Relaxed structures from a DFT study of Ir(cyclo[CCHCHCHCH]) adsorbed on Al/Ir-terminated IrAl(110)

They can include metastable forms and reference structures, such as a clean host or a free molecule. Learned potentials proposed many of the starting structures, and made any amorphous part.

A slab (Al32C5H4Ir33), relaxed in rev-vdW-DF2 with the first 32 atoms held:
74
Lattice="10.4141 0 0 -3.4714 9.8185 0 0 0 25" pbc="T T F"
Ir 0.868 1.227 6
Al 3.471 1.227 6
Ir 6.075 1.227 6
Al 8.678 1.227 6
Al 0 3.682 6
Ir 2.603 3.682 6
Al 5.207 3.682 6
Ir 7.81 3.682 6
Ir -0.868 6.136 6
Al 1.736 6.136 6
Ir 4.339 6.136 6
Al 6.943 6.136 6
Al -1.736 8.591 6
Ir 0.868 8.591 6
Al 3.471 8.591 6
Ir 6.075 8.591 6
Al 0 0 8.126
Ir 2.603 0 8.126
Al 5.207 0 8.126
Ir 7.81 0 8.126
Ir -0.868 2.455 8.126
Al 1.736 2.455 8.126
Ir 4.339 2.455 8.126
Al 6.943 2.455 8.126
Al -1.736 4.909 8.126
Ir 0.868 4.909 8.126
Al 3.471 4.909 8.126
Ir 6.075 4.909 8.126
Ir -2.603 7.364 8.126
Al 0 7.364 8.126
Ir 2.603 7.364 8.126
Al 5.207 7.364 8.126
Ir 6.073 1.229 10.201
Ir 2.6 3.682 10.198
Ir 7.842 3.659 10.207
Ir -0.87 6.137 10.201
Ir 4.341 6.135 10.191
Ir 0.84 8.61 10.205
Ir 6.073 8.594 10.197
Ir 0.862 1.231 10.257
Al 3.478 1.232 10.282
Al 8.673 1.235 10.316
Al -0.01 3.683 10.317
Al 5.217 3.685 10.268
Al 6.943 6.125 10.268
Al 1.738 6.152 10.252
Al -1.738 8.582 10.283
Al 3.457 8.582 10.252
Ir 4.361 2.476 12.28
Ir 6.065 4.916 12.277
Ir 0.897 4.977 12.272
Ir 7.797 7.334 12.28
Ir 2.597 7.368 12.27
Ir 4.282 9.767 12.27
Al 1.767 2.56 12.422
Ir -0.834 9.795 12.369
Al 6.851 9.75 12.417
Al 6.914 2.459 12.512
Ir 9.439 2.527 12.469
Al 3.489 4.944 12.533
Al 8.664 4.932 12.513
Al 5.179 7.334 12.533
Al 0.01 7.384 12.524
Al 1.719 9.801 12.524
Ir 1.39 0.847 14.286
C -0.412 2.119 14.414
H 9 0.143 14.89
H 1.113 3.719 14.91
C 9.766 0.873 15.151
C 0.68 2.751 15.162
C 0.267 0.755 16.245
C 1.09 1.92 16.252
H 1.9 2.132 16.945
H -3.138 9.733 16.931

A slab (Al32C5H4Ir33), relaxed in rev-vdW-DF2 with the first 32 atoms held:
74
Lattice="10.4141 0 0 -3.4714 9.8185 0 0 0 25" pbc="T T F"
Ir 0.868 1.227 6
Al 3.471 1.227 6
Ir 6.075 1.227 6
Al 8.678 1.227 6
Al 0 3.682 6
Ir 2.603 3.682 6
Al 5.207 3.682 6
Ir 7.81 3.682 6
Ir -0.868 6.136 6
Al 1.736 6.136 6
Ir 4.339 6.136 6
Al 6.943 6.136 6
Al -1.736 8.591 6
Ir 0.868 8.591 6
Al 3.471 8.591 6
Ir 6.075 8.591 6
Al 0 0 8.126
Ir 2.603 0 8.126
Al 5.207 0 8.126
Ir 7.81 0 8.126
Ir -0.868 2.455 8.126
Al 1.736 2.455 8.126
Ir 4.339 2.455 8.126
Al 6.943 2.455 8.126
Al -1.736 4.909 8.126
Ir 0.868 4.909 8.126
Al 3.471 4.909 8.126
Ir 6.075 4.909 8.126
Ir -2.603 7.364 8.126
Al 0 7.364 8.126
Ir 2.603 7.364 8.126
Al 5.207 7.364 8.126
Ir 0.866 1.228 10.201
Ir 6.077 1.226 10.191
Ir 2.576 3.701 10.204
Ir 7.809 3.685 10.198
Ir 4.338 6.138 10.201
Ir 0.864 8.591 10.197
Ir 6.107 8.569 10.207
Al 3.474 1.244 10.252
Al 8.679 1.217 10.268
Al -0.002 3.673 10.283
Al 5.193 3.674 10.252
Ir -0.873 6.14 10.257
Al 1.743 6.141 10.282
Al 6.938 6.145 10.316
Al -1.745 8.593 10.316
Al 3.482 8.595 10.268
Ir 7.801 0.007 12.277
Ir 2.633 0.069 12.27
Ir 9.533 2.426 12.28
Ir 4.333 2.459 12.27
Ir 6.019 4.859 12.271
Ir 2.627 7.386 12.279
Al 8.588 4.843 12.421
Ir 0.901 4.886 12.369
Al 0.033 7.471 12.419
Al 5.226 0.036 12.532
Al 10.4 0.025 12.512
Al 6.915 2.426 12.533
Al 1.746 2.475 12.524
Al 3.456 4.892 12.524
Al 5.179 7.369 12.512
Ir 7.705 7.439 12.469
Ir -0.34 5.764 14.286
C -2.14 7.039 14.413
H 7.271 5.067 14.903
H -0.611 8.641 14.894
C 8.04 5.798 15.158
C -1.045 7.675 15.153
C -0.632 6.85 16.247
C -1.457 5.686 16.25
H -1.39 4.851 16.943
H 0.18 7.067 16.936

A slab (Al32C5H4Ir33), relaxed in rev-vdW-DF2 with the first 32 atoms held:
74
Lattice="10.4141 0 0 -3.4714 9.8185 0 0 0 25" pbc="T T F"
Ir 0.868 1.227 6
Al 3.471 1.227 6
Ir 6.075 1.227 6
Al 8.678 1.227 6
Al 0 3.682 6
Ir 2.603 3.682 6
Al 5.207 3.682 6
Ir 7.81 3.682 6
Ir -0.868 6.136 6
Al 1.736 6.136 6
Ir 4.339 6.136 6
Al 6.943 6.136 6
Al -1.736 8.591 6
Ir 0.868 8.591 6
Al 3.471 8.591 6
Ir 6.075 8.591 6
Al 0 0 8.126
Ir 2.603 0 8.126
Al 5.207 0 8.126
Ir 7.81 0 8.126
Ir -0.868 2.455 8.126
Al 1.736 2.455 8.126
Ir 4.339 2.455 8.126
Al 6.943 2.455 8.126
Al -1.736 4.909 8.126
Ir 0.868 4.909 8.126
Al 3.471 4.909 8.126
Ir 6.075 4.909 8.126
Ir -2.603 7.364 8.126
Al 0 7.364 8.126
Ir 2.603 7.364 8.126
Al 5.207 7.364 8.126
Ir 0.887 1.198 10.217
Ir 6.046 1.251 10.215
Ir 2.638 3.665 10.22
Ir 7.803 3.69 10.205
Ir -0.878 6.144 10.199
Al 1.736 6.13 10.243
Ir 4.34 6.146 10.198
Al 6.943 6.158 10.249
Ir 0.815 8.586 10.187
Ir 6.053 8.615 10.218
Al 3.457 1.222 10.302
Al 8.666 1.24 10.273
Al 0.001 3.693 10.271
Al 5.229 3.712 10.307
Al -1.76 8.587 10.3
Al 3.483 8.604 10.316
Ir -0.868 2.475 12.265
Ir 0.891 4.951 12.271
Ir 6.104 5.014 12.286
Ir 2.568 7.286 12.273
Ir 7.78 7.359 12.29
Al 1.669 9.638 12.258
Ir 7.842 0.089 12.385
Ir 4.335 2.436 12.386
Al 1.666 2.529 12.41
Al 10.409 -0.001 12.527
Ir 2.597 0.115 12.484
Al -1.698 4.934 12.536
Al 3.507 4.901 12.504
Al -0.062 7.359 12.521
Al 5.166 7.432 12.526
Al 6.994 2.643 12.583
Ir 6.154 0.835 14.128
C 3.476 0.683 14.229
C 3.712 2.147 14.461
H 2.834 2.75 14.753
C 0.879 9.802 15.159
H 0.888 8.72 15.292
C 4.89 2.202 15.383
H 5.294 3.133 15.779
C 5.075 0.915 15.988
H 5.634 0.679 16.892

A slab (Al32C5H4Ir33), relaxed in rev-vdW-DF2 with the first 32 atoms held:
74
Lattice="10.4141 0 0 -3.4714 9.8185 0 0 0 25" pbc="T T F"
Ir 0.868 1.227 6
Al 3.471 1.227 6
Ir 6.075 1.227 6
Al 8.678 1.227 6
Al 0 3.682 6
Ir 2.603 3.682 6
Al 5.207 3.682 6
Ir 7.81 3.682 6
Ir -0.868 6.136 6
Al 1.736 6.136 6
Ir 4.339 6.136 6
Al 6.943 6.136 6
Al -1.736 8.591 6
Ir 0.868 8.591 6
Al 3.471 8.591 6
Ir 6.075 8.591 6
Al 0 0 8.126
Ir 2.603 0 8.126
Al 5.207 0 8.126
Ir 7.81 0 8.126
Ir -0.868 2.455 8.126
Al 1.736 2.455 8.126
Ir 4.339 2.455 8.126
Al 6.943 2.455 8.126
Al -1.736 4.909 8.126
Ir 0.868 4.909 8.126
Al 3.471 4.909 8.126
Ir 6.075 4.909 8.126
Ir -2.603 7.364 8.126
Al 0 7.364 8.126
Ir 2.603 7.364 8.126
Al 5.207 7.364 8.126
Ir 0.866 1.229 10.201
Ir 2.636 3.659 10.207
Ir 7.807 3.682 10.197
Ir -0.866 6.135 10.191
Ir 4.337 6.138 10.201
Ir 0.867 8.595 10.198
Ir 6.047 8.611 10.204
Al 3.467 1.236 10.317
Ir 6.07 1.231 10.257
Al 8.686 1.232 10.283
Al 0.011 3.685 10.268
Al 5.198 3.684 10.316
Al 1.736 6.126 10.268
Al 6.946 6.153 10.252
Al -1.75 8.583 10.252
Al 3.47 8.582 10.282
Ir -0.845 2.477 12.28
Ir 0.858 4.916 12.277
Ir 6.104 4.979 12.271
Ir 2.591 7.335 12.28
Ir 7.805 7.369 12.27
Ir -0.923 9.768 12.271
Al 6.976 2.563 12.419
Al 1.646 9.752 12.421
Ir 4.373 9.794 12.369
Al 1.708 2.46 12.513
Ir 4.234 2.53 12.469
Al -1.717 4.945 12.533
Al 3.458 4.934 12.513
Al -0.027 7.335 12.533
Al 5.218 7.384 12.524
Al 6.927 9.801 12.524
Ir 6.604 0.857 14.286
C 4.803 2.13 14.414
H 3.803 0.157 14.902
H 6.331 3.733 14.898
C 4.57 0.887 15.158
C 5.898 2.766 15.156
C 5.488 0.775 16.249
C 6.312 1.94 16.248
H 7.124 2.155 16.937
H 2.085 9.756 16.94

A slab (Al32C5H4Ir33), relaxed in rev-vdW-DF2 with the first 32 atoms held:
74
Lattice="10.4141 0 0 -3.4714 9.8185 0 0 0 25" pbc="T T F"
Ir 0.868 1.227 6
Al 3.471 1.227 6
Ir 6.075 1.227 6
Al 8.678 1.227 6
Al 0 3.682 6
Ir 2.603 3.682 6
Al 5.207 3.682 6
Ir 7.81 3.682 6
Ir -0.868 6.136 6
Al 1.736 6.136 6
Ir 4.339 6.136 6
Al 6.943 6.136 6
Al -1.736 8.591 6
Ir 0.868 8.591 6
Al 3.471 8.591 6
Ir 6.075 8.591 6
Al 0 0 8.126
Ir 2.603 0 8.126
Al 5.207 0 8.126
Ir 7.81 0 8.126
Ir -0.868 2.455 8.126
Al 1.736 2.455 8.126
Ir 4.339 2.455 8.126
Al 6.943 2.455 8.126
Al -1.736 4.909 8.126
Ir 0.868 4.909 8.126
Al 3.471 4.909 8.126
Ir 6.075 4.909 8.126
Ir -2.603 7.364 8.126
Al 0 7.364 8.126
Ir 2.603 7.364 8.126
Al 5.207 7.364 8.126
Ir 0.878 1.244 10.177
Ir 6.108 1.198 10.23
Ir 2.6 3.679 10.206
Ir 7.823 3.682 10.216
Ir 4.33 6.122 10.185
Ir -0.92 6.165 10.24
Ir 0.86 8.6 10.208
Ir 6.069 8.571 10.176
Al 3.49 1.234 10.296
Al 8.669 1.253 10.311
Al -0.003 3.701 10.295
Al 5.218 3.67 10.259
Al 1.718 6.142 10.259
Al 6.941 6.131 10.298
Al -1.719 8.597 10.309
Al 3.46 8.587 10.285
Al 10.345 0.012 12.176
Ir 2.642 0.043 12.315
Ir -0.836 2.519 12.332
Ir 4.388 2.488 12.284
Ir 6.064 4.878 12.283
Ir 0.867 4.97 12.282
Ir 2.577 7.34 12.275
Al 5.147 7.276 12.364
Ir 7.778 7.401 12.422
Ir 4.35 9.776 12.361
Al 5.209 0.003 12.52
Al 6.987 2.438 12.521
Al -1.741 4.928 12.53
Al 3.47 4.918 12.546
Al -0.015 7.401 12.521
Al 1.844 2.613 12.579
C 6.985 8.479 14.031
Ir 0.778 1.001 14.134
C 5.531 9.081 14.18
H 4.874 8.319 14.661
C 9.297 0.389 15.142
C -2.691 8.882 15.21
H 8.538 1.105 15.451
H -1.748 8.44 15.523
C 0.035 0.07 15.929
H 0.306 0.503 16.89
